Relaxed structures from a DFT study of an adlayer of iPr-dad on Ni(111)

They can include metastable forms and reference structures, such as a clean host or a free molecule. Learned potentials proposed many of the starting structures, and made any amorphous part.

A slab (C24H48N6Ni100, net moment 61.6 μB), relaxed in rev-vdW-DF2 with the first 50 atoms held:
178
Lattice="12.3637 0 0 -6.1818 10.7072 0 0 0 27.5" pbc="T T F"
Ni 0 0 6
Ni 2.473 0 6
Ni 4.946 0 6
Ni 7.418 0 6
Ni 9.891 0 6
Ni -1.236 2.141 6
Ni 1.236 2.141 6
Ni 3.709 2.141 6
Ni 6.182 2.141 6
Ni 8.655 2.141 6
Ni -2.473 4.283 6
Ni 0 4.283 6
Ni 2.473 4.283 6
Ni 4.946 4.283 6
Ni 7.418 4.283 6
Ni -3.709 6.424 6
Ni -1.236 6.424 6
Ni 1.236 6.424 6
Ni 3.709 6.424 6
Ni 6.182 6.424 6
Ni -4.946 8.566 6
Ni -2.473 8.566 6
Ni 0 8.566 6
Ni 2.473 8.566 6
Ni 4.946 8.566 6
Ni 0 1.428 8.019
Ni 2.473 1.428 8.019
Ni 4.946 1.428 8.019
Ni 7.418 1.428 8.019
Ni 9.891 1.428 8.019
Ni -1.236 3.569 8.019
Ni 1.236 3.569 8.019
Ni 3.709 3.569 8.019
Ni 6.182 3.569 8.019
Ni 8.655 3.569 8.019
Ni -2.473 5.71 8.019
Ni 0 5.71 8.019
Ni 2.473 5.71 8.019
Ni 4.946 5.71 8.019
Ni 7.418 5.71 8.019
Ni -3.709 7.852 8.019
Ni -1.236 7.852 8.019
Ni 1.236 7.852 8.019
Ni 3.709 7.852 8.019
Ni 6.182 7.852 8.019
Ni -4.946 9.993 8.019
Ni -2.473 9.993 8.019
Ni 0 9.993 8.019
Ni 2.473 9.993 8.019
Ni 4.946 9.993 8.019
Ni 1.255 0.726 10.013
Ni 3.718 0.7 10.014
Ni 6.186 0.728 10.024
Ni 8.659 0.744 10.016
Ni 11.135 0.736 9.997
Ni 4.961 2.838 10.045
Ni 7.413 2.877 10.038
Ni -1.239 4.976 10.044
Ni 3.681 4.973 9.992
Ni 6.135 5.03 10.029
Ni 8.633 4.992 10.045
Ni -2.501 7.124 10.026
Ni 2.439 7.137 9.986
Ni 4.918 7.142 10.037
Ni -1.202 9.249 10.05
Ni -3.702 9.281 10.025
Ni 1.244 9.274 10.011
Ni 3.727 9.299 9.995
Ni 6.19 9.273 10.007
Ni 0.032 2.855 10.062
Ni 2.483 2.867 10.112
Ni 9.882 2.874 10.068
Ni 0.005 7.126 10.055
Ni 7.394 7.106 10.09
Ni 1.263 5.005 10.186
Ni 3.518 6.281 11.922
Ni 1.258 10.675 11.947
Ni 12.334 0.01 11.955
Ni 9.907 0.056 11.973
Ni 11.113 2.146 12.021
Ni 4.812 4.254 11.961
Ni 7.193 4.392 12.034
Ni -1.276 6.432 11.975
Ni -4.914 8.562 11.989
Ni -2.467 8.555 11.995
Ni 2.56 8.598 11.969
Ni 4.994 8.683 12.042
Ni -1.193 10.656 11.978
Ni 3.794 2.071 12.067
Ni 6.236 2.102 12.145
Ni 8.667 2.151 12.102
Ni -0.052 4.234 12.055
Ni 9.867 4.279 12.144
Ni 8.64 6.409 12.145
Ni -3.722 10.661 12.056
Ni 1.208 2.065 12.162
Ni 5.967 6.52 12.23
Ni 0.083 8.539 12.172
Ni 1.087 6.379 12.256
Ni 2.363 4.198 12.453
C 3.497 7.454 13.526
N 2.014 1.012 13.58
H 3.195 6.341 13.628
N 4.898 7.686 13.644
N 7.564 2.303 13.656
N 9.079 5.169 13.654
N 1.061 7.788 13.81
C 3.316 1.577 13.903
C 7.058 3.585 13.897
C 7.73 4.867 13.881
C 2.37 8.319 13.882
H -5.662 10.446 14.203
H 7.399 0.347 14.293
H 3.986 0.824 14.346
H -1.541 8.867 14.26
H 6.099 3.634 14.436
N 2.65 3.87 14.414
H 7.168 5.631 14.43
H -1.59 6.013 14.437
H 2.543 9.202 14.503
H 9.757 1.121 14.607
C 1.243 0.41 14.707
C 3.28 2.779 14.727
H 0.322 4.983 14.732
H -3.541 7.61 14.733
H -0.302 10.033 14.747
C 7.605 1.321 14.778
H -0.089 2.114 14.826
C -2.562 5.686 14.842
H 6.559 8.095 14.774
C 5.488 7.929 14.977
C -0.77 9.08 15.019
H -3.436 9.598 15.029
H 4.854 10.01 14.999
C 0.258 7.956 15.072
H 2.64 5.801 15.198
H -0.296 7.017 15.175
C 8.997 1.24 15.396
H -1.828 3.722 15.399
H 5.479 5.768 15.359
C 0.469 1.449 15.504
H 5.545 1.586 15.45
C 2.328 4.798 15.523
C -3.26 6.871 15.498
C -4.051 10.283 15.622
H 3.765 2.702 15.711
C 0.815 4.814 15.701
C 4.912 9.155 15.682
C 6.561 1.577 15.862
C -2.356 4.568 15.856
C 5.31 6.715 15.892
H 9.229 2.14 15.976
H 8.201 6.558 16.044
H -1.259 9.196 16
H 9.048 0.378 16.08
H 1.159 2.046 16.115
H 0.463 3.863 16.108
H 3.906 8.941 16.067
H 2.796 0.212 16.229
H -0.24 0.961 16.19
H 9.029 4.223 16.225
H -2.588 7.348 16.227
H 4.288 6.699 16.293
C 1.118 8.128 16.333
H -4.666 9.692 16.317
H 6.747 2.534 16.375
H 0.531 5.601 16.411
H 1.973 7.439 16.361
H 1.504 9.154 16.426
H 5.537 9.424 16.548
H 6.613 0.778 16.616
H -1.78 4.93 16.721
H 4.082 4.436 16.821
H 5.998 6.771 16.751
C 2.987 4.5 16.873
H 0.495 7.934 17.221
H 2.601 3.568 17.317
H 2.734 5.317 17.566

A slab (C32H64N8Ni100, net moment 61.7 μB), relaxed in rev-vdW-DF2 with the first 50 atoms held:
204
Lattice="12.3637 0 0 -6.1818 10.7072 0 0 0 27.5" pbc="T T F"
Ni 0 0 6
Ni 2.473 0 6
Ni 4.946 0 6
Ni 7.418 0 6
Ni 9.891 0 6
Ni -1.236 2.141 6
Ni 1.236 2.141 6
Ni 3.709 2.141 6
Ni 6.182 2.141 6
Ni 8.655 2.141 6
Ni -2.473 4.283 6
Ni 0 4.283 6
Ni 2.473 4.283 6
Ni 4.946 4.283 6
Ni 7.418 4.283 6
Ni -3.709 6.424 6
Ni -1.236 6.424 6
Ni 1.236 6.424 6
Ni 3.709 6.424 6
Ni 6.182 6.424 6
Ni -4.946 8.566 6
Ni -2.473 8.566 6
Ni 0 8.566 6
Ni 2.473 8.566 6
Ni 4.946 8.566 6
Ni 0 1.428 8.019
Ni 2.473 1.428 8.019
Ni 4.946 1.428 8.019
Ni 7.418 1.428 8.019
Ni 9.891 1.428 8.019
Ni -1.236 3.569 8.019
Ni 1.236 3.569 8.019
Ni 3.709 3.569 8.019
Ni 6.182 3.569 8.019
Ni 8.655 3.569 8.019
Ni -2.473 5.71 8.019
Ni 0 5.71 8.019
Ni 2.473 5.71 8.019
Ni 4.946 5.71 8.019
Ni 7.418 5.71 8.019
Ni -3.709 7.852 8.019
Ni -1.236 7.852 8.019
Ni 1.236 7.852 8.019
Ni 3.709 7.852 8.019
Ni 6.182 7.852 8.019
Ni -4.946 9.993 8.019
Ni -2.473 9.993 8.019
Ni 0 9.993 8.019
Ni 2.473 9.993 8.019
Ni 4.946 9.993 8.019
Ni 3.687 0.712 9.998
Ni 6.207 0.752 10.025
Ni 2.463 2.834 9.968
Ni 9.89 2.845 10.034
Ni -0.004 2.884 10.041
Ni -1.235 5.002 10.026
Ni 1.223 5.012 10.012
Ni 3.702 4.982 10.017
Ni 8.637 4.985 10.048
Ni 4.924 7.121 10.032
Ni 7.407 7.139 10.003
Ni -2.476 7.16 10.024
Ni -3.703 9.272 10.019
Ni -1.227 9.297 10.039
Ni 1.226 9.287 10.038
Ni 3.708 9.28 10.004
Ni 1.236 0.675 10.08
Ni 8.648 0.711 10.071
Ni 11.159 0.709 10.066
Ni 4.959 2.873 10.07
Ni 7.434 2.855 10.063
Ni 6.191 4.973 10.071
Ni 2.463 7.117 10.051
Ni 0.005 7.172 10.062
Ni 6.178 9.307 10.056
Ni 4.954 0.173 11.948
Ni 1.21 2.079 11.952
Ni 3.668 2.147 11.957
Ni -1.214 2.152 12.015
Ni 2.398 4.158 11.951
Ni -2.461 4.284 12
Ni 6.217 6.431 11.98
Ni 8.639 6.409 11.991
Ni -1.295 6.458 11.964
Ni 2.515 8.545 11.969
Ni 4.955 8.564 11.985
Ni 7.373 8.554 11.981
Ni 3.751 10.684 12.005
Ni 8.761 2.104 12.149
Ni 6.192 2.263 12.147
Ni -0.029 4.333 12.138
Ni 4.906 4.37 12.142
Ni 3.674 6.402 12.086
Ni 1.2 6.451 12.104
Ni -2.476 8.555 12.081
Ni -3.73 10.61 12.132
Ni 1.251 10.644 12.112
Ni 7.476 4.25 12.238
Ni 0.001 8.565 12.161
Ni 0.022 0.03 12.536
N 3.906 5.306 13.675
N 0.723 5.456 13.696
N -2.796 9.574 13.674
N 0.317 9.676 13.724
C 4.191 0.016 13.75
C 5.627 0.049 13.807
N 7.087 3.052 13.751
C 2.98 4.247 13.788
C 1.528 4.328 13.836
H 2.036 1.457 14.026
C 8.162 2.122 14.019
H 2.776 8.568 14.022
H 9.976 0.287 14.108
H 7.773 1.094 14.089
H -1.987 4.88 14.153
H -3.76 7.013 14.195
H 5.229 7.749 14.154
H 3.763 0.883 14.279
H 6.008 0.921 14.344
H 3.365 3.343 14.29
N 0.286 0.515 14.442
H 1.071 3.478 14.369
H 4.518 9.391 14.408
H 5.649 4.283 14.527
H 6.193 6.327 14.514
H -0.508 6.825 14.644
H 1.499 7.487 14.574
H 7.438 8.3 14.572
C 1.288 1.282 14.812
C 2.045 8.393 14.837
H 7.946 5.23 14.926
C -0.142 5.808 14.867
C 4.095 6.081 14.939
H 3.231 6.739 14.942
C 5.342 6.92 14.872
C -3.998 7.817 14.916
C 4.245 10.339 14.877
C 6.455 3.676 14.952
C -1.324 4.875 15.038
H -1.926 8.299 15.047
C -2.891 8.833 14.963
C 1.099 9.533 14.976
H 1.654 10.471 15.141
H 9.852 2.986 15.228
H -0.947 3.852 15.197
C 9.001 2.3 15.26
C 11.641 0.246 15.49
H 4.882 2.252 15.503
C 7.424 4.616 15.669
H 3.498 10.169 15.653
H 2.603 8.257 15.775
H 11.4 1.22 15.939
C 5.829 2.642 15.908
H -1.916 5.168 15.921
H 5.586 7.336 15.858
H -4.165 7.364 15.905
H 6.515 1.811 16.116
C 1.595 1.952 16.067
H 2.61 2.401 16.05
C 0.619 5.779 16.2
H 1.547 6.352 16.197
H -0.37 8.469 16.224
H 6.425 9.13 16.187
C 0.256 9.371 16.244
C -3.031 9.725 16.198
H -2.294 10.536 16.224
N 8.691 1.633 16.309
H 8.169 4.085 16.257
H 3.237 4.535 16.251
C 4.003 5.32 16.269
H -4.025 10.166 16.255
H 6.889 5.281 16.363
H -0.379 10.247 16.418
H 0.852 4.739 16.47
H 4.948 4.88 16.588
C 5.958 10.025 16.608
H 5.605 3.105 16.88
H 3.708 6.046 17.044
H -0.029 6.188 16.991
N 0.869 2.054 17.13
H -2.88 9.109 17.099
H 0.941 9.292 17.102
H 5.093 9.703 17.205
H -5.709 10.522 17.288
H 10.519 1.879 17.39
C 9.432 1.779 17.571
H 9.324 3.953 17.884
H 3.195 10.319 17.857
H 2.207 3.479 17.959
C 1.484 2.702 18.287
C 9.169 0.532 18.419
C 8.985 3.02 18.356
H 7.888 3.05 18.449
H 3.069 1.212 18.481
H -0.19 4.072 18.556
H 8.11 0.504 18.724
C 2.26 1.648 19.087
C 0.398 3.352 19.142
H 9.795 0.534 19.324
H 1.587 0.835 19.401
H 9.415 2.986 19.368
H -0.289 2.581 19.524
H 2.703 2.1 19.988
H 0.842 3.88 19.998

A slab (C32H64N8Ni100, net moment 60.9 μB), relaxed in rev-vdW-DF2 with the first 50 atoms held:
204
Lattice="12.3637 0 0 -6.1818 10.7072 0 0 0 27.5" pbc="T T F"
Ni 0 0 6
Ni 2.473 0 6
Ni 4.946 0 6
Ni 7.418 0 6
Ni 9.891 0 6
Ni -1.236 2.141 6
Ni 1.236 2.141 6
Ni 3.709 2.141 6
Ni 6.182 2.141 6
Ni 8.655 2.141 6
Ni -2.473 4.283 6
Ni 0 4.283 6
Ni 2.473 4.283 6
Ni 4.946 4.283 6
Ni 7.418 4.283 6
Ni -3.709 6.424 6
Ni -1.236 6.424 6
Ni 1.236 6.424 6
Ni 3.709 6.424 6
Ni 6.182 6.424 6
Ni -4.946 8.566 6
Ni -2.473 8.566 6
Ni 0 8.566 6
Ni 2.473 8.566 6
Ni 4.946 8.566 6
Ni 0 1.428 8.019
Ni 2.473 1.428 8.019
Ni 4.946 1.428 8.019
Ni 7.418 1.428 8.019
Ni 9.891 1.428 8.019
Ni -1.236 3.569 8.019
Ni 1.236 3.569 8.019
Ni 3.709 3.569 8.019
Ni 6.182 3.569 8.019
Ni 8.655 3.569 8.019
Ni -2.473 5.71 8.019
Ni 0 5.71 8.019
Ni 2.473 5.71 8.019
Ni 4.946 5.71 8.019
Ni 7.418 5.71 8.019
Ni -3.709 7.852 8.019
Ni -1.236 7.852 8.019
Ni 1.236 7.852 8.019
Ni 3.709 7.852 8.019
Ni 6.182 7.852 8.019
Ni -4.946 9.993 8.019
Ni -2.473 9.993 8.019
Ni 0 9.993 8.019
Ni 2.473 9.993 8.019
Ni 4.946 9.993 8.019
Ni 3.697 0.705 10.029
Ni 6.185 0.738 10.021
Ni 8.665 0.714 10.019
Ni 11.159 0.699 10.047
Ni 7.431 2.847 10.035
Ni 9.89 2.844 10.021
Ni -0.003 2.867 10.022
Ni 2.469 2.867 10.02
Ni 4.942 2.853 10.021
Ni -1.246 5.016 10.009
Ni 1.218 5.001 10.012
Ni 3.693 5.01 10.043
Ni 6.196 4.98 10.036
Ni 8.637 4.991 10.025
Ni 2.479 7.134 10.021
Ni 7.408 7.138 10.008
Ni -3.7 9.266 10.019
Ni 3.71 9.272 10.003
Ni 1.236 0.695 10.081
Ni 4.922 7.12 10.059
Ni -2.456 7.153 10.075
Ni -0.012 7.179 10.067
Ni -1.224 9.282 10.075
Ni 1.216 9.272 10.063
Ni 6.181 9.305 10.065
Ni 7.464 0.011 11.979
Ni 5.022 0.086 12.028
Ni 1.222 2.148 11.98
Ni 11.138 2.107 11.995
Ni 3.679 2.158 11.992
Ni -0.106 4.227 12.044
Ni 4.905 4.305 11.974
Ni 9.849 4.258 11.962
Ni 6.177 6.393 12.007
Ni 8.62 6.392 11.988
Ni 1.238 6.475 11.979
Ni 4.95 8.54 12.005
Ni 7.367 8.521 11.988
Ni 2.495 8.58 11.983
Ni 3.741 10.677 11.985
Ni 8.75 2.094 12.128
Ni 6.157 2.228 12.082
Ni 2.432 4.27 12.05
Ni -1.277 6.416 12.118
Ni -2.485 8.555 12.111
Ni -3.759 10.622 12.081
Ni 7.456 4.219 12.156
Ni 3.73 6.436 12.277
Ni 12.36 0.001 12.432
Ni 0.072 8.635 12.439
N -0.537 5.361 13.557
N -2.995 9.674 13.643
C 4.076 0.057 13.728
N 7.043 2.979 13.652
C 1.934 5.532 13.679
H 1.941 4.389 13.842
C 0.611 6.131 13.803
H 9.854 0.116 13.945
H 7.632 0.988 14.031
H 1.826 1.422 13.961
C 8.057 2.007 13.973
C -0.704 10.569 14.022
N 3.06 6.24 14.055
H 3.696 0.991 14.181
H 5.739 4.431 14.236
H -3.749 7.045 14.167
H 4.329 9.157 14.22
N -0.103 9.36 14.267
N 0.142 0.369 14.384
H -2.307 4.672 14.377
H 7.294 8.204 14.445
H 5.927 0.746 14.488
H 0.493 6.986 14.462
H -0.609 2.905 14.647
H 7.868 5.369 14.659
H 5.647 6.671 14.721
C 4.085 10.12 14.701
C 1.116 1.16 14.763
C 6.451 3.774 14.762
C -1.305 4.947 14.756
H 4.126 4.657 14.901
C -4.111 7.834 14.851
C -3.103 8.946 14.931
H 2.216 7.95 15.027
H -2.085 8.529 15.032
H 9.776 2.815 15.143
C 8.887 2.183 15.213
C 3.779 5.663 15.196
H 4.807 2.448 15.286
C -0.592 3.753 15.347
H 1.408 10.391 15.342
C 11.466 0.012 15.384
C 7.482 4.681 15.418
H -1.617 7.006 15.389
H 3.291 9.956 15.431
H 0.457 4.026 15.52
C 4.917 6.597 15.542
C 0.751 9.518 15.489
H 4.487 7.591 15.704
C 5.682 2.914 15.768
H 8.323 4.13 15.841
C -1.44 6.022 15.829
H 8.073 7.386 15.839
H 11.179 0.961 15.862
H 2.428 2.351 15.947
C 1.602 8.33 15.856
C 1.475 1.784 16.031
H 6.237 8.885 16.101
H 6.323 2.137 16.205
H 1.952 4.971 16.218
H 7.035 5.255 16.239
H 0.982 7.513 16.25
C -3.318 9.792 16.182
H -2.684 10.686 16.203
N 8.551 1.586 16.297
H -1.008 3.455 16.318
H -4.352 10.091 16.302
C 2.909 5.456 16.448
H -2.283 5.779 16.493
H -0.533 6.08 16.452
H 5.424 6.298 16.47
C 5.735 9.769 16.503
H 5.493 0.063 16.597
H 5.316 3.551 16.589
H 2.276 8.624 16.677
C -0.11 9.847 16.716
H -0.799 9.018 16.939
H 2.706 6.399 16.97
H 4.838 9.425 17.035
H 3.456 4.801 17.145
H -3.049 9.178 17.057
N 0.856 1.721 17.155
H 6.372 10.272 17.236
H 10.405 1.925 17.305
C 9.329 1.795 17.528
H 0.553 9.983 17.582
H 9.107 3.973 17.734
H 3.193 10.352 17.9
H 2.429 2.86 18.001
H 0.316 4.192 18.21
C 1.489 2.35 18.305
C 8.841 3.049 18.265
C 9.168 0.578 18.439
H 7.746 3.021 18.383
H 8.139 0.526 18.826
H 2.532 0.521 18.88
C 0.541 3.383 18.919
H -0.406 2.902 19.209
H 9.859 0.643 19.293
C 1.838 1.254 19.318
H 9.295 3.093 19.266
H 0.927 0.722 19.631
H 0.995 3.828 19.817
H 2.311 1.693 20.208

A slab (C32H64N8Ni100, net moment 60.7 μB), relaxed in rev-vdW-DF2 with the first 50 atoms held:
204
Lattice="12.3637 0 0 -6.1818 10.7072 0 0 0 27.5" pbc="T T F"
Ni 0 0 6
Ni 2.473 0 6
Ni 4.946 0 6
Ni 7.418 0 6
Ni 9.891 0 6
Ni -1.236 2.141 6
Ni 1.236 2.141 6
Ni 3.709 2.141 6
Ni 6.182 2.141 6
Ni 8.655 2.141 6
Ni -2.473 4.283 6
Ni 0 4.283 6
Ni 2.473 4.283 6
Ni 4.946 4.283 6
Ni 7.418 4.283 6
Ni -3.709 6.424 6
Ni -1.236 6.424 6
Ni 1.236 6.424 6
Ni 3.709 6.424 6
Ni 6.182 6.424 6
Ni -4.946 8.566 6
Ni -2.473 8.566 6
Ni 0 8.566 6
Ni 2.473 8.566 6
Ni 4.946 8.566 6
Ni 0 1.428 8.019
Ni 2.473 1.428 8.019
Ni 4.946 1.428 8.019
Ni 7.418 1.428 8.019
Ni 9.891 1.428 8.019
Ni -1.236 3.569 8.019
Ni 1.236 3.569 8.019
Ni 3.709 3.569 8.019
Ni 6.182 3.569 8.019
Ni 8.655 3.569 8.019
Ni -2.473 5.71 8.019
Ni 0 5.71 8.019
Ni 2.473 5.71 8.019
Ni 4.946 5.71 8.019
Ni 7.418 5.71 8.019
Ni -3.709 7.852 8.019
Ni -1.236 7.852 8.019
Ni 1.236 7.852 8.019
Ni 3.709 7.852 8.019
Ni 6.182 7.852 8.019
Ni -4.946 9.993 8.019
Ni -2.473 9.993 8.019
Ni 0 9.993 8.019
Ni 2.473 9.993 8.019
Ni 4.946 9.993 8.019
Ni 1.22 0.716 10.03
Ni 3.718 0.717 9.991
Ni 6.17 0.73 10.045
Ni 8.659 0.705 10.032
Ni 7.428 2.843 10.048
Ni 9.877 2.822 10.034
Ni -0.008 2.88 10.024
Ni 2.472 2.877 10.01
Ni 4.95 2.866 10.001
Ni -1.236 4.984 10.006
Ni 1.242 5.013 10.047
Ni 3.697 5.015 10.034
Ni 6.202 4.991 10.041
Ni 8.631 4.968 10.034
Ni -2.481 7.123 9.987
Ni 4.926 7.134 10.05
Ni 7.409 7.158 10.043
Ni -3.723 9.277 9.997
Ni -1.244 9.272 10.046
Ni 3.711 9.27 10.019
Ni 11.162 0.695 10.062
Ni 2.456 7.123 10.076
Ni 0.007 7.166 10.072
Ni 1.207 9.277 10.057
Ni 6.215 9.306 10.141
Ni 2.471 0.047 11.934
Ni 1.235 2.151 11.949
Ni -1.291 6.405 11.941
Ni 7.432 0.007 11.998
Ni -1.22 2.141 11.997
Ni 3.715 2.151 11.957
Ni 9.897 4.239 11.974
Ni 4.936 4.314 11.959
Ni 8.623 6.32 11.977
Ni 6.186 6.412 11.995
Ni -2.524 8.466 11.968
Ni 2.461 8.585 11.999
Ni 4.968 8.581 12.01
Ni 3.741 10.689 12.004
Ni 4.938 0.042 12.063
Ni 6.132 2.189 12.067
Ni 2.524 4.23 12.11
Ni -0.009 4.305 12.079
Ni 8.712 2.069 12.18
Ni 7.444 4.193 12.225
Ni 1.156 6.465 12.169
Ni 3.697 6.48 12.173
Ni -4.929 8.542 12.229
Ni -0.033 8.609 12.252
Ni 0.029 0.066 12.505
C -2.857 9.848 13.525
N -3.462 8.576 13.649
N 6.904 2.987 13.674
N 0.564 5.297 13.664
H -3.549 10.695 13.768
C 1.615 4.391 13.85
H 9.879 0.254 14.047
H 7.284 0.948 14.038
C 7.838 1.912 13.968
H -3.003 5.874 14.023
N 3.427 6.104 13.988
N -0.515 9.207 14.029
C -1.496 10.156 13.982
H 1.989 1.535 14.116
C 2.986 4.813 14.07
H -1.92 4.05 14.152
H 5.795 7.828 14.22
H 2.248 8.882 14.214
H 5.496 4.312 14.339
H 6.068 6.087 14.286
H 4.446 9.353 14.307
N 0.243 0.505 14.422
H 1.362 3.469 14.389
H 4.437 2.14 14.636
H -0.97 6.281 14.639
H 4.771 0.282 14.685
H 3.545 4.099 14.685
H 1.292 7.493 14.686
C 6.1 3.522 14.81
C -0.347 5.397 14.842
H 7.833 6.32 14.8
C 5.632 6.931 14.842
C 4.169 10.297 14.8
C 1.232 1.263 14.865
C -3.452 6.423 14.874
C -3.044 7.863 14.876
H -1.944 7.919 14.896
H -0.597 3.249 15.03
C -1.215 4.158 14.995
C 1.586 8.495 15.01
C 4.162 6.687 15.129
C 8.645 1.998 15.24
H 9.581 2.569 15.219
C 0.391 9.386 15.176
H 0.731 10.437 15.234
H 3.716 7.679 15.264
C 11.554 0.224 15.429
C 5.157 2.479 15.398
H 7.978 4.276 15.643
H 3.413 10.096 15.564
H 11.286 1.208 15.847
H 5.737 1.63 15.792
H -3.118 5.943 15.805
H 6.192 7.068 15.777
C 6.941 4.12 15.949
H -1.78 4.211 15.939
H 2.147 8.437 15.953
C -3.589 8.565 16.117
H -3.389 9.647 16.103
C 1.495 1.884 16.152
H 2.481 2.391 16.162
H 4.607 2.912 16.25
C 0.383 5.578 16.179
H 1.079 6.417 16.186
H -4.669 8.42 16.186
N 8.25 1.392 16.297
H 6.543 5.087 16.274
H 5.732 8.988 16.318
H 0.924 4.66 16.447
H 4.452 4.978 16.505
C 3.959 5.955 16.463
C -0.316 9.123 16.515
H -0.662 8.084 16.604
C 5.821 10.043 16.599
H 2.896 5.808 16.687
H -1.177 9.792 16.651
H 6.939 3.45 16.811
H -5.526 10.249 16.933
H -0.367 5.759 16.965
H -3.124 8.142 17.022
N 0.746 1.917 17.204
H 10.142 1.563 17.263
H 4.391 6.573 17.267
H 0.393 9.321 17.331
C 9.07 1.458 17.518
H 5.155 10.226 17.452
H 2.878 9.983 17.705
H 8.92 3.614 17.899
H 2.051 3.337 18.091
C 8.861 0.169 18.315
C 1.311 2.558 18.385
C 8.707 2.658 18.399
H 2.879 1.059 18.631
H -0.368 3.93 18.592
H 7.819 0.113 18.667
H 7.641 2.637 18.676
H 9.526 0.142 19.192
C 2.047 1.492 19.208
C 0.192 3.204 19.198
H 9.298 2.619 19.326
H 1.355 0.679 19.477
H -0.512 2.431 19.542
H 2.452 1.928 20.133
H 0.599 3.724 20.078
